Relaxed structures from a DFT study of a vacancy of O next to interstitial H in MgO (Fm-3m)

They can include metastable forms, forms that only their symmetry keeps from distorting, and reference structures, such as a clean host or a free molecule. Many lattices were held, and may come from another functional. Learned potentials proposed many of the starting structures, and made any amorphous part.

A supercell with the defect (1 H, 39 Mg and 38 O atoms, charge +1), relaxed in r2SCAN:
78
Lattice="-6.3057 4.2038 -6.3057 4.2038 6.3057 -6.3057 6.3057 -4.2038 -6.3057" pbc="T T T"
Mg 2.104 4.213 -14.721
O 4.203 4.205 -14.713
Mg 6.303 4.196 -14.703
O 2.1 6.312 -14.714
Mg 4.196 6.309 -14.703
O 0.024 2.078 -12.611
O 4.179 2.078 -12.611
Mg 6.309 2.106 -12.611
O 8.392 2.103 -12.611
Mg 10.411 2.103 -12.611
Mg 2.103 2.201 -12.611
Mg -0.005 4.207 -12.611
O 2.103 4.22 -12.611
Mg 4.21 4.214 -12.611
O 6.299 4.198 -12.611
O -0.001 6.289 -12.611
Mg 2.106 6.303 -12.611
Mg -0.001 8.309 -12.611
O 0.023 0.001 -10.531
O 4.181 -0.001 -10.531
Mg 6.315 -0.003 -10.502
O 8.414 0.002 -10.508
O -2.103 2.101 -10.51
Mg 0.001 2.1 -10.508
O 2.103 2.079 -10.531
Mg 4.202 2.101 -10.508
O 6.3 2.1 -10.508
Mg 8.398 2.105 -10.502
Mg -2.094 4.201 -10.519
O 0.002 4.198 -10.508
Mg 2.104 4.213 -10.502
O 4.203 4.205 -10.51
Mg 6.303 4.196 -10.519
O -2.101 6.305 -10.51
Mg -0.003 6.296 -10.502
O 2.1 6.312 -10.508
Mg 4.196 6.309 -10.519
Mg -2.1 8.408 -10.508
O -0.001 8.43 -10.531
Mg 2.102 0 -10.408
Mg -4.204 4.204 -8.509
O 4.203 -2.103 -8.407
Mg 6.306 -2.104 -8.409
O 2.102 0 -8.389
Mg 4.212 -0.003 -8.398
O 6.308 -0.006 -8.409
Mg -2.102 2.104 -8.409
O 0.001 2.103 -8.407
Mg 2.105 2.109 -8.397
O 4.205 2.101 -8.407
Mg 6.303 2.093 -8.415
O -2.125 4.203 -8.386
Mg 0.009 4.201 -8.415
O 2.108 4.206 -8.409
Mg 4.206 4.204 -8.409
O 6.305 4.227 -8.385
O -4.203 6.283 -8.386
Mg -2.104 6.305 -8.409
O -0.006 6.304 -8.409
Mg 2.093 6.308 -8.415
Mg 4.193 -2.095 -6.306
O -0.005 0.007 -6.306
Mg 2.102 0 -6.306
O 4.209 -0.007 -6.306
O -2.126 2.126 -6.305
Mg 0.011 2.096 -6.306
O 2.109 2.107 -6.306
Mg 4.197 2.091 -6.306
H -4.204 4.204 -6.306
Mg -2.004 4.203 -6.306
O 0.016 4.203 -6.306
Mg 2.099 4.199 -6.306
O 4.228 4.228 -6.306
O 2.102 0 -4.222
Mg -2.102 2.104 -4.202
O 0.001 2.103 -4.204
Mg 2.105 2.11 -4.214
O 0.023 0.001 -2.08

A supercell with the defect (1 H, 39 Mg and 38 O atoms, charge +1), relaxed in HSE06:
78
Lattice="-6.3057 4.2038 -6.3057 4.2038 6.3057 -6.3057 6.3057 -4.2038 -6.3057" pbc="T T T"
Mg 2.104 4.213 -14.721
O 4.203 4.205 -14.713
Mg 6.303 4.196 -14.703
O 2.1 6.312 -14.714
Mg 4.196 6.309 -14.703
O 0.024 2.078 -12.611
O 4.179 2.078 -12.611
Mg 6.309 2.106 -12.611
O 8.392 2.103 -12.611
Mg 10.411 2.103 -12.611
Mg 2.103 2.201 -12.611
Mg -0.005 4.207 -12.611
O 2.103 4.22 -12.611
Mg 4.21 4.214 -12.611
O 6.299 4.198 -12.611
O -0.001 6.289 -12.611
Mg 2.106 6.303 -12.611
Mg -0.001 8.309 -12.611
O 0.023 0.001 -10.531
O 4.181 -0.001 -10.531
Mg 6.315 -0.003 -10.502
O 8.414 0.002 -10.508
O -2.103 2.101 -10.51
Mg 0.001 2.1 -10.508
O 2.103 2.079 -10.531
Mg 4.202 2.101 -10.508
O 6.3 2.1 -10.508
Mg 8.398 2.105 -10.502
Mg -2.094 4.201 -10.519
O 0.002 4.198 -10.508
Mg 2.104 4.213 -10.502
O 4.203 4.205 -10.51
Mg 6.303 4.196 -10.519
O -2.101 6.305 -10.51
Mg -0.003 6.296 -10.502
O 2.1 6.312 -10.508
Mg 4.196 6.309 -10.519
Mg -2.1 8.408 -10.508
O -0.001 8.43 -10.531
Mg 2.102 0 -10.408
Mg -4.204 4.204 -8.509
O 4.203 -2.103 -8.407
Mg 6.306 -2.104 -8.409
O 2.102 0 -8.389
Mg 4.212 -0.003 -8.398
O 6.308 -0.006 -8.409
Mg -2.102 2.104 -8.409
O 0.001 2.103 -8.407
Mg 2.105 2.109 -8.397
O 4.205 2.101 -8.407
Mg 6.303 2.093 -8.415
O -2.125 4.203 -8.386
Mg 0.009 4.201 -8.415
O 2.108 4.206 -8.409
Mg 4.206 4.204 -8.409
O 6.305 4.227 -8.385
O -4.203 6.283 -8.386
Mg -2.104 6.305 -8.409
O -0.006 6.304 -8.409
Mg 2.093 6.308 -8.415
Mg 4.193 -2.095 -6.306
O -0.005 0.007 -6.306
Mg 2.102 0 -6.306
O 4.209 -0.007 -6.306
O -2.126 2.126 -6.305
Mg 0.011 2.096 -6.306
O 2.109 2.107 -6.306
Mg 4.197 2.091 -6.306
H -4.204 4.204 -6.306
Mg -2.004 4.203 -6.306
O 0.016 4.203 -6.306
Mg 2.099 4.199 -6.306
O 4.228 4.228 -6.306
O 2.102 0 -4.222
Mg -2.102 2.104 -4.202
O 0.001 2.103 -4.204
Mg 2.105 2.11 -4.214
O 0.023 0.001 -2.08

A supercell with the defect (1 H, 39 Mg and 38 O atoms, charge +1), relaxed in PBEsol:
78
Lattice="-6.3057 4.2038 -6.3057 4.2038 6.3057 -6.3057 6.3057 -4.2038 -6.3057" pbc="T T T"
Mg 2.104 4.213 -14.72
O 4.203 4.205 -14.713
Mg 6.303 4.196 -14.704
O 2.1 6.312 -14.715
Mg 4.196 6.308 -14.704
O 0.025 2.078 -12.611
O 4.179 2.078 -12.611
Mg 6.308 2.106 -12.611
O 8.391 2.103 -12.611
Mg 10.416 2.103 -12.611
Mg 2.103 2.197 -12.611
Mg -0.004 4.206 -12.611
O 2.103 4.22 -12.611
Mg 4.21 4.214 -12.611
O 6.298 4.198 -12.611
O -0.001 6.289 -12.611
Mg 2.106 6.304 -12.611
Mg -0.001 8.313 -12.611
O 0.023 0.001 -10.531
O 4.18 -0.001 -10.531
Mg 6.315 -0.002 -10.503
O 8.414 0.002 -10.508
O -2.103 2.101 -10.51
Mg 0 2.1 -10.508
O 2.102 2.079 -10.532
Mg 4.202 2.102 -10.508
O 6.299 2.1 -10.507
Mg 8.399 2.104 -10.503
Mg -2.095 4.201 -10.519
O 0.002 4.198 -10.508
Mg 2.104 4.213 -10.503
O 4.203 4.205 -10.51
Mg 6.303 4.196 -10.519
O -2.101 6.305 -10.51
Mg -0.002 6.297 -10.503
O 2.1 6.312 -10.508
Mg 4.196 6.308 -10.519
Mg -2.1 8.407 -10.508
O 0 8.431 -10.532
Mg 2.102 0 -10.412
Mg -4.204 4.204 -8.505
O 4.203 -2.103 -8.407
Mg 6.306 -2.103 -8.409
O 2.102 0 -8.389
Mg 4.211 -0.003 -8.398
O 6.308 -0.006 -8.409
Mg -2.102 2.103 -8.409
O 0.001 2.103 -8.407
Mg 2.104 2.109 -8.398
O 4.205 2.101 -8.407
Mg 6.303 2.093 -8.414
O -2.125 4.203 -8.386
Mg 0.009 4.202 -8.414
O 2.108 4.206 -8.409
Mg 4.205 4.204 -8.409
O 6.305 4.227 -8.385
O -4.203 6.282 -8.385
Mg -2.104 6.306 -8.409
O -0.006 6.304 -8.409
Mg 2.093 6.308 -8.414
Mg 4.194 -2.096 -6.306
O -0.006 0.007 -6.306
Mg 2.102 0 -6.306
O 4.209 -0.008 -6.306
O -2.126 2.126 -6.305
Mg 0.01 2.096 -6.306
O 2.109 2.107 -6.306
Mg 4.198 2.092 -6.306
H -4.204 4.204 -6.306
Mg -2.008 4.203 -6.306
O 0.016 4.203 -6.306
Mg 2.1 4.2 -6.306
O 4.229 4.228 -6.306
O 2.102 0 -4.222
Mg -2.102 2.103 -4.202
O 0.001 2.103 -4.204
Mg 2.104 2.109 -4.213
O 0.024 0.001 -2.08

A supercell with the defect (1 H, 39 Mg and 38 O atoms, charge +1), relaxed in RPBE:
78
Lattice="-6.3057 4.2038 -6.3057 4.2038 6.3057 -6.3057 6.3057 -4.2038 -6.3057" pbc="T T T"
Mg 2.104 4.212 -14.719
O 4.202 4.205 -14.713
Mg 6.303 4.197 -14.705
O 2.1 6.312 -14.715
Mg 4.197 6.308 -14.705
O 0.026 2.076 -12.611
O 4.177 2.076 -12.611
Mg 6.306 2.106 -12.611
O 8.393 2.103 -12.611
Mg 10.424 2.103 -12.611
Mg 2.103 2.189 -12.611
Mg -0.004 4.205 -12.611
O 2.103 4.219 -12.611
Mg 4.208 4.213 -12.611
O 6.298 4.198 -12.611
O -0.001 6.291 -12.611
Mg 2.106 6.305 -12.611
Mg -0.001 8.321 -12.611
O 0.025 0 -10.533
O 4.179 0 -10.533
Mg 6.314 -0.002 -10.504
O 8.414 0.001 -10.507
O -2.103 2.101 -10.509
Mg 0 2.101 -10.508
O 2.102 2.077 -10.533
Mg 4.202 2.102 -10.508
O 6.299 2.101 -10.507
Mg 8.4 2.104 -10.504
Mg -2.096 4.201 -10.518
O 0.002 4.197 -10.508
Mg 2.104 4.212 -10.504
O 4.202 4.205 -10.509
Mg 6.303 4.197 -10.518
O -2.101 6.305 -10.509
Mg -0.002 6.298 -10.504
O 2.1 6.312 -10.507
Mg 4.197 6.308 -10.518
Mg -2.101 8.407 -10.508
O 0 8.433 -10.533
Mg 2.102 0 -10.421
Mg -4.204 4.204 -8.496
O 4.203 -2.103 -8.408
Mg 6.305 -2.103 -8.409
O 2.102 0 -8.391
Mg 4.21 -0.002 -8.399
O 6.307 -0.006 -8.409
Mg -2.101 2.103 -8.409
O 0.001 2.103 -8.408
Mg 2.104 2.108 -8.399
O 4.205 2.101 -8.407
Mg 6.304 2.094 -8.413
O -2.127 4.203 -8.384
Mg 0.008 4.202 -8.413
O 2.108 4.205 -8.409
Mg 4.205 4.203 -8.409
O 6.305 4.229 -8.383
O -4.204 6.281 -8.383
Mg -2.103 6.306 -8.409
O -0.007 6.304 -8.409
Mg 2.094 6.308 -8.413
Mg 4.194 -2.097 -6.306
O -0.006 0.008 -6.305
Mg 2.102 0 -6.306
O 4.209 -0.008 -6.306
O -2.128 2.128 -6.305
Mg 0.01 2.097 -6.306
O 2.11 2.107 -6.306
Mg 4.199 2.092 -6.306
H -4.204 4.204 -6.306
Mg -2.016 4.203 -6.306
O 0.015 4.203 -6.306
Mg 2.101 4.2 -6.306
O 4.231 4.23 -6.306
O 2.102 0 -4.22
Mg -2.101 2.103 -4.202
O 0.001 2.103 -4.203
Mg 2.104 2.108 -4.212
O 0.025 0 -2.078

A supercell with the defect (1 H, 80 Mg and 79 O atoms, charge +1), relaxed in r2SCAN:
160
Lattice="4.2038 8.4076 -8.4076 8.4076 8.4076 4.2038 8.4076 -8.4076 4.2038" pbc="T T T"
Mg 4.203 6.304 -6.305
O 6.306 6.33 -6.33
Mg 6.306 8.408 -6.205
O 8.403 2.104 -4.203
Mg 10.496 2.11 -4.204
O 2.104 4.201 -4.201
Mg 4.204 4.204 -4.204
O 6.304 4.207 -4.206
Mg 8.406 4.204 -4.203
O 10.512 4.201 -4.206
Mg 12.604 4.218 -4.204
O 4.209 6.309 -4.208
Mg 6.305 6.298 -4.19
O 8.403 6.309 -4.209
Mg 10.508 6.306 -4.205
O 6.306 8.408 -4.187
Mg 8.414 8.408 -4.191
O 10.504 8.408 -4.21
O 8.403 10.507 -4.209
Mg 10.508 10.51 -4.205
O 10.512 12.615 -4.206
Mg 12.604 12.597 -4.204
O 8.408 0 -2.102
Mg 10.497 0 -2.095
O 12.637 0 -2.127
O 2.102 2.078 -2.077
Mg 4.204 2.103 -2.103
O 6.3 2.099 -2.097
Mg 8.408 2.104 -2.102
O 10.515 2.099 -2.107
Mg 12.611 2.103 -2.101
O 14.713 2.078 -2.126
O 4.2 4.2 -2.098
Mg 6.306 4.203 -2.101
O 8.408 4.204 -2.102
Mg 10.509 4.203 -2.103
O 12.615 4.2 -2.106
Mg 14.713 4.218 -2.094
O 6.306 6.304 -2.098
Mg 8.408 6.304 -2.102
O 10.509 6.304 -2.106
Mg 12.611 6.308 -2.105
O 14.711 6.308 -2.099
Mg 16.812 6.308 -2.101
O 8.408 8.408 -2.102
Mg 10.51 8.408 -2.11
O 12.61 8.408 -2.105
Mg 14.712 8.408 -2.103
O 16.812 8.408 -2.1
Mg 8.408 10.511 -2.102
O 10.509 10.511 -2.106
Mg 12.611 10.507 -2.105
O 14.711 10.508 -2.099
Mg 16.812 10.507 -2.101
Mg 10.509 12.612 -2.103
O 12.615 12.615 -2.106
Mg 14.713 12.597 -2.094
Mg 6.319 -2.11 0
O 8.412 -2.104 -0.001
Mg 10.511 -2.102 -0.001
H 2.102 0 0
Mg 4.305 0 0
O 6.323 0 0
Mg 8.415 0 0.001
O 10.516 0 -0.006
Mg 12.604 0 0.014
O 4.179 2.078 0
Mg 6.319 2.11 0
O 8.412 2.104 -0.001
Mg 10.511 2.102 -0.001
O 12.616 2.099 -0.004
Mg 14.713 2.11 0.014
Mg 2.102 2.204 0
Mg 4.212 4.218 0.001
O 6.303 4.201 0.002
Mg 8.409 4.204 0
O 10.512 4.207 0.002
Mg 12.611 4.204 0
O 14.711 4.201 -0.002
Mg 16.814 4.203 0
Mg 6.307 6.306 0.002
O 8.412 6.309 0.006
Mg 10.51 6.298 -0.014
O 12.606 6.309 0.004
Mg 14.712 6.306 0.001
O 16.811 6.304 0.001
Mg 18.903 6.298 0
Mg 8.401 8.408 -0.012
O 10.51 8.408 -0.017
Mg 12.619 8.408 -0.014
O 14.707 8.408 0.006
Mg 16.807 8.408 -0.001
O 18.9 8.408 0
Mg 20.918 8.408 0
Mg 10.51 10.517 -0.014
O 12.606 10.506 0.004
Mg 14.712 10.509 0.001
Mg 10.509 8.408 2.001
Mg 6.306 -4.204 2.102
O 8.411 -4.207 2.105
Mg 10.51 -4.19 2.094
Mg 4.205 -2.103 2.102
O 6.302 -2.099 2.097
Mg 8.411 -2.1 2.101
O 10.512 -2.1 2.1
Mg 12.612 -2.1 2.105
O 4.179 0 2.077
Mg 6.32 0 2.109
O 8.41 0 2.1
Mg 10.51 0 2.103
O 12.613 0 2.105
Mg 14.712 0 2.11
Mg 4.205 2.103 2.102
O 6.302 2.099 2.097
Mg 8.411 2.1 2.101
O 10.512 2.1 2.099
Mg 12.612 2.1 2.105
O 14.714 2.104 2.106
O 4.2 4.2 2.099
Mg 6.306 4.204 2.102
O 8.411 4.207 2.105
Mg 10.51 4.19 2.094
O 12.608 4.207 2.106
Mg 14.714 4.204 2.103
O 16.815 4.204 2.102
O 6.31 6.309 2.107
Mg 8.407 6.304 2.102
O 10.509 6.33 2.127
Mg 12.612 6.304 2.101
O 14.708 6.309 2.107
Mg 16.815 6.304 2.102
O 18.922 6.309 2.097
O 8.432 8.408 2.127
O 12.586 8.408 2.127
Mg 14.726 8.408 2.095
O 8.432 -6.33 4.204
O 10.509 -4.186 4.204
O 8.405 -2.1 4.201
Mg 10.509 -2.093 4.204
O 12.614 -2.1 4.206
Mg 8.409 0 4.203
O 10.509 0 4.204
Mg 12.61 0 4.205
O 14.719 0 4.21
O 8.405 2.1 4.201
Mg 10.509 2.093 4.204
O 12.614 2.1 4.206
Mg 14.714 2.102 4.205
O 16.82 2.099 4.209
O 10.509 4.186 4.204
Mg 12.619 4.19 4.205
O 14.711 4.207 4.206
Mg 16.817 4.203 4.204
Mg 10.509 6.204 4.204
O 8.432 6.33 4.204
O 12.587 6.33 4.204
Mg 14.699 0 6.298
O 14.717 2.099 6.311
Mg 16.814 2.103 6.305
O 12.608 4.207 6.302
